Relaxed surfaces of Ta6Nb3Te2S3 (P21/m)

Miller indices refer to the conventional cell with roughly a = 12.4 Å, b = 3.4 Å, c = 13.7 Å, beta = 112.6°. A slab's termination, or an adsorbate's site, needn't be the most stable one. Unless it was free, the lattice is the bulk crystal's, which may come from another functional.

A (001) slab (6 Nb, 6 S, 12 Ta and 4 Te atoms), relaxed in RPBE:
28
Lattice="3.4526 0 0 0 12.416 0 0 0 27.1048" pbc="T T F"
Te 0.863 11.724 7.373
Nb 2.589 1.452 8.215
S 0.863 3.186 8.878
Te 0.863 8.628 9.316
Ta 2.589 10.895 9.587
Ta 0.863 0.817 10.209
S 2.589 5.715 10.6
Ta 2.589 3.244 10.767
Nb 2.589 7.981 11.64
Ta 0.863 10.419 11.841
Ta 2.589 0.226 12.413
Nb 0.863 5.501 12.435
Ta 0.863 2.452 12.939
S 0.863 8.273 13.403
S 2.589 4.143 13.702
Ta 2.589 9.964 14.166
Nb 2.589 6.915 14.67
Ta 0.863 12.19 14.692
Ta 2.589 1.997 15.264
Nb 0.863 4.435 15.465
Ta 0.863 9.172 16.338
S 0.863 6.701 16.504
Ta 2.589 11.599 16.896
Ta 0.863 1.521 17.518
Te 2.589 3.788 17.789
S 2.589 9.23 18.227
Nb 0.863 10.964 18.89
Te 2.589 0.692 19.732

A (001) slab with H added as an adsorbate (1 H, 12 Nb, 12 S, 24 Ta and 8 Te atoms), relaxed in RPBE with the first 28 atoms held:
57
Lattice="6.9051 0 0 0 12.416 0 0 0 27.1048" pbc="T T F"
Te 0.863 11.724 6.123
Te 4.316 11.724 6.123
Nb 2.589 1.452 6.965
Nb 6.042 1.452 6.965
S 0.863 3.186 7.628
S 4.316 3.186 7.628
Te 0.863 8.628 8.066
Te 4.316 8.628 8.066
Ta 2.589 10.895 8.337
Ta 6.042 10.895 8.337
Ta 0.863 0.817 8.959
Ta 4.316 0.817 8.959
S 2.589 5.715 9.35
S 6.042 5.715 9.35
Ta 2.589 3.244 9.517
Ta 6.042 3.244 9.517
Nb 2.589 7.981 10.39
Nb 6.042 7.981 10.39
Ta 0.863 10.419 10.591
Ta 4.316 10.419 10.591
Ta 2.589 0.226 11.163
Ta 6.042 0.226 11.163
Nb 0.863 5.501 11.185
Nb 4.316 5.501 11.185
Ta 0.863 2.452 11.689
Ta 4.316 2.452 11.689
S 0.863 8.273 12.153
S 4.316 8.273 12.153
S 2.591 4.148 12.45
S 6.041 4.148 12.448
Ta 2.592 9.967 12.912
Ta 6.04 9.967 12.912
Nb 2.593 6.915 13.418
Nb 6.039 6.916 13.418
Ta 0.863 12.183 13.459
Ta 4.316 12.189 13.459
Ta 2.586 2.003 14.01
Ta 6.046 2.004 14.01
Nb 0.863 4.44 14.21
Nb 4.316 4.436 14.213
Ta 0.861 9.176 15.072
Ta 4.316 9.186 15.117
S 0.863 6.703 15.25
S 4.316 6.711 15.254
Ta 2.589 11.609 15.659
Ta 6.043 11.61 15.661
Ta 0.863 1.513 16.268
Ta 4.315 1.515 16.259
Te 2.589 3.782 16.532
Te 6.043 3.781 16.534
S 2.578 9.245 16.956
S 6.052 9.247 16.96
Nb 4.31 10.954 17.65
Nb 0.868 10.909 17.757
Te 2.594 0.677 18.47
Te 6.036 0.674 18.468
H 0.859 10.707 19.575

A (001) slab with H added as an adsorbate (1 H, 12 Nb, 12 S, 24 Ta and 8 Te atoms), relaxed in RPBE with the first 28 atoms held:
57
Lattice="6.9051 0 0 0 12.416 0 0 0 27.1048" pbc="T T F"
Te 0.863 11.724 6.123
Te 4.316 11.724 6.123
Nb 2.589 1.452 6.965
Nb 6.042 1.452 6.965
S 0.863 3.186 7.628
S 4.316 3.186 7.628
Te 0.863 8.628 8.066
Te 4.316 8.628 8.066
Ta 2.589 10.895 8.337
Ta 6.042 10.895 8.337
Ta 0.863 0.817 8.959
Ta 4.316 0.817 8.959
S 2.589 5.715 9.35
S 6.042 5.715 9.35
Ta 2.589 3.244 9.517
Ta 6.042 3.244 9.517
Nb 2.589 7.981 10.39
Nb 6.042 7.981 10.39
Ta 0.863 10.419 10.591
Ta 4.316 10.419 10.591
Ta 2.589 0.226 11.163
Ta 6.042 0.226 11.163
Nb 0.863 5.501 11.185
Nb 4.316 5.501 11.185
Ta 0.863 2.452 11.689
Ta 4.316 2.452 11.689
S 0.863 8.273 12.153
S 4.316 8.273 12.153
S 6.042 4.146 12.429
S 2.589 4.144 12.462
Ta 2.589 9.963 12.915
Ta 6.042 9.976 12.912
Nb 2.589 6.924 13.426
Nb 6.042 6.923 13.423
Ta 0.862 12.192 13.465
Ta 4.317 12.192 13.465
Ta 2.589 1.99 14.023
Ta 6.042 2.011 13.998
Nb 0.855 4.438 14.218
Nb 4.324 4.438 14.218
Ta 0.834 9.193 15.091
Ta 4.345 9.193 15.091
S 0.856 6.712 15.255
S 4.323 6.712 15.255
Ta 2.589 11.572 15.662
Ta 6.042 11.628 15.681
Ta 0.844 1.504 16.271
Ta 4.335 1.504 16.271
Te 2.589 3.8 16.501
Te 6.042 3.782 16.552
S 2.589 9.119 16.888
S 6.042 9.33 17.053
Nb 1.015 10.927 17.748
Nb 4.163 10.927 17.748
Te 2.589 0.932 18.445
Te 6.042 0.555 18.521
H 2.589 10.729 18.928

A (001) slab with H added as an adsorbate (1 H, 12 Nb, 12 S, 24 Ta and 8 Te atoms), relaxed in RPBE with the first 28 atoms held:
57
Lattice="6.9051 0 0 0 12.416 0 0 0 27.1048" pbc="T T F"
Te 0.863 11.724 6.123
Te 4.316 11.724 6.123
Nb 2.589 1.452 6.965
Nb 6.042 1.452 6.965
S 0.863 3.186 7.628
S 4.316 3.186 7.628
Te 0.863 8.628 8.066
Te 4.316 8.628 8.066
Ta 2.589 10.895 8.337
Ta 6.042 10.895 8.337
Ta 0.863 0.817 8.959
Ta 4.316 0.817 8.959
S 2.589 5.715 9.35
S 6.042 5.715 9.35
Ta 2.589 3.244 9.517
Ta 6.042 3.244 9.517
Nb 2.589 7.981 10.39
Nb 6.042 7.981 10.39
Ta 0.863 10.419 10.591
Ta 4.316 10.419 10.591
Ta 2.589 0.226 11.163
Ta 6.042 0.226 11.163
Nb 0.863 5.501 11.185
Nb 4.316 5.501 11.185
Ta 0.863 2.452 11.689
Ta 4.316 2.452 11.689
S 0.863 8.273 12.153
S 4.316 8.273 12.153
S 2.581 4.142 12.452
S 6.05 4.142 12.452
Ta 2.592 9.972 12.913
Ta 6.039 9.972 12.913
Nb 2.588 6.908 13.415
Nb 6.044 6.908 13.415
Ta 0.863 12.197 13.441
Ta 4.315 12.199 13.444
Ta 2.593 1.998 14.023
Ta 6.038 1.998 14.023
Nb 0.863 4.42 14.246
Nb 4.316 4.412 14.229
Ta 0.863 9.167 15.06
Ta 4.316 9.158 15.086
S 4.316 6.69 15.242
S 0.863 6.699 15.25
Ta 2.588 11.602 15.648
Ta 6.043 11.602 15.648
Ta 4.317 1.531 16.273
Ta 0.863 1.587 16.398
Te 2.628 3.824 16.528
Te 6.003 3.825 16.529
S 2.561 9.208 16.959
S 6.07 9.207 16.96
Nb 4.315 10.91 17.604
Nb 0.863 10.968 17.641
H 0.863 2.52 17.956
Te 2.627 0.637 18.501
Te 6.004 0.637 18.502

A (001) slab with Cl added as an adsorbate (1 Cl, 12 Nb, 12 S, 24 Ta and 8 Te atoms), relaxed in RPBE with the first 28 atoms held:
57
Lattice="6.9051 0 0 0 12.416 0 0 0 27.1048" pbc="T T F"
Te 0.863 11.724 6.123
Te 4.316 11.724 6.123
Nb 2.589 1.452 6.965
Nb 6.042 1.452 6.965
S 0.863 3.186 7.628
S 4.316 3.186 7.628
Te 0.863 8.628 8.066
Te 4.316 8.628 8.066
Ta 2.589 10.895 8.337
Ta 6.042 10.895 8.337
Ta 0.863 0.817 8.959
Ta 4.316 0.817 8.959
S 2.589 5.715 9.35
S 6.042 5.715 9.35
Ta 2.589 3.244 9.517
Ta 6.042 3.244 9.517
Nb 2.589 7.981 10.39
Nb 6.042 7.981 10.39
Ta 0.863 10.419 10.591
Ta 4.316 10.419 10.591
Ta 2.589 0.226 11.163
Ta 6.042 0.226 11.163
Nb 0.863 5.501 11.185
Nb 4.316 5.501 11.185
Ta 0.863 2.452 11.689
Ta 4.316 2.452 11.689
S 0.863 8.273 12.153
S 4.316 8.273 12.153
S 2.591 4.149 12.447
S 6.041 4.149 12.447
Ta 2.587 9.969 12.912
Ta 6.044 9.969 12.912
Nb 2.589 6.918 13.418
Nb 6.042 6.918 13.418
Ta 0.863 12.186 13.461
Ta 4.315 12.185 13.466
Ta 2.587 2.006 14.007
Ta 6.045 2.005 14.007
Nb 0.863 4.438 14.212
Nb 4.316 4.436 14.215
Ta 0.863 9.187 15.103
Ta 4.315 9.193 15.098
S 0.863 6.708 15.251
S 4.316 6.714 15.25
Ta 2.575 11.604 15.673
Ta 6.055 11.604 15.673
Ta 0.863 1.517 16.258
Ta 4.315 1.518 16.256
Te 2.591 3.789 16.534
Te 6.04 3.789 16.534
S 2.596 9.24 16.952
S 6.034 9.238 16.95
Nb 4.317 10.946 17.651
Nb 0.86 10.867 17.808
Te 2.592 0.685 18.445
Te 6.039 0.687 18.444
Cl 0.856 10.018 20.076

A (001) slab with Cl added as an adsorbate (1 Cl, 12 Nb, 12 S, 24 Ta and 8 Te atoms), relaxed in RPBE with the first 28 atoms held:
57
Lattice="6.9051 0 0 0 12.416 0 0 0 27.1048" pbc="T T F"
Te 0.863 11.724 6.123
Te 4.316 11.724 6.123
Nb 2.589 1.452 6.965
Nb 6.042 1.452 6.965
S 0.863 3.186 7.628
S 4.316 3.186 7.628
Te 0.863 8.628 8.066
Te 4.316 8.628 8.066
Ta 2.589 10.895 8.337
Ta 6.042 10.895 8.337
Ta 0.863 0.817 8.959
Ta 4.316 0.817 8.959
S 2.589 5.715 9.35
S 6.042 5.715 9.35
Ta 2.589 3.244 9.517
Ta 6.042 3.244 9.517
Nb 2.589 7.981 10.39
Nb 6.042 7.981 10.39
Ta 0.863 10.419 10.591
Ta 4.316 10.419 10.591
Ta 2.589 0.226 11.163
Ta 6.042 0.226 11.163
Nb 0.863 5.501 11.185
Nb 4.316 5.501 11.185
Ta 0.863 2.452 11.689
Ta 4.316 2.452 11.689
S 0.863 8.273 12.153
S 4.316 8.273 12.153
S 6.042 4.151 12.436
S 2.589 4.146 12.456
Ta 2.589 9.963 12.912
Ta 6.042 9.974 12.911
Nb 2.589 6.924 13.424
Nb 6.042 6.923 13.424
Ta 0.858 12.186 13.469
Ta 4.321 12.186 13.469
Ta 2.589 1.994 14.018
Ta 6.042 2.013 13.997
Nb 0.858 4.441 14.215
Nb 4.321 4.441 14.215
Ta 0.825 9.204 15.117
Ta 4.353 9.204 15.117
S 0.859 6.718 15.253
S 4.32 6.718 15.253
Ta 2.589 11.582 15.645
Ta 6.042 11.63 15.7
Ta 0.844 1.49 16.271
Ta 4.335 1.49 16.271
Te 2.589 3.783 16.503
Te 6.042 3.773 16.545
S 2.589 9.147 16.873
S 6.042 9.367 17.051
Nb 1.084 10.903 17.789
Nb 4.095 10.903 17.789
Te 6.042 0.518 18.494
Te 2.589 0.854 18.451
Cl 2.589 10.162 19.915

A (001) slab (6 Nb, 6 S, 12 Ta and 4 Te atoms), relaxed in r2SCAN:
28
Lattice="3.4304 0 0 0 12.2969 0 0 0 26.9897" pbc="T T F"
Te 0.858 11.634 7.404
Nb 2.573 1.464 8.222
S 0.858 3.178 8.898
Te 0.858 8.55 9.31
Ta 2.573 10.785 9.566
Ta 0.858 0.815 10.186
S 2.573 5.673 10.567
Ta 2.573 3.226 10.764
Nb 2.573 7.921 11.608
Ta 0.858 10.322 11.799
Ta 2.573 0.22 12.365
Nb 0.858 5.461 12.392
Ta 0.858 2.415 12.887
S 0.858 8.208 13.369
S 2.573 4.089 13.62
Ta 2.573 9.882 14.103
Nb 2.573 6.836 14.598
Ta 0.858 12.077 14.625
Ta 2.573 1.975 15.191
Nb 0.858 4.376 15.382
Ta 0.858 9.071 16.225
S 0.858 6.624 16.422
Ta 2.573 11.482 16.804
Ta 0.858 1.512 17.423
Te 2.573 3.747 17.679
S 2.573 9.119 18.092
Nb 0.858 10.833 18.767
Te 2.573 0.663 19.586
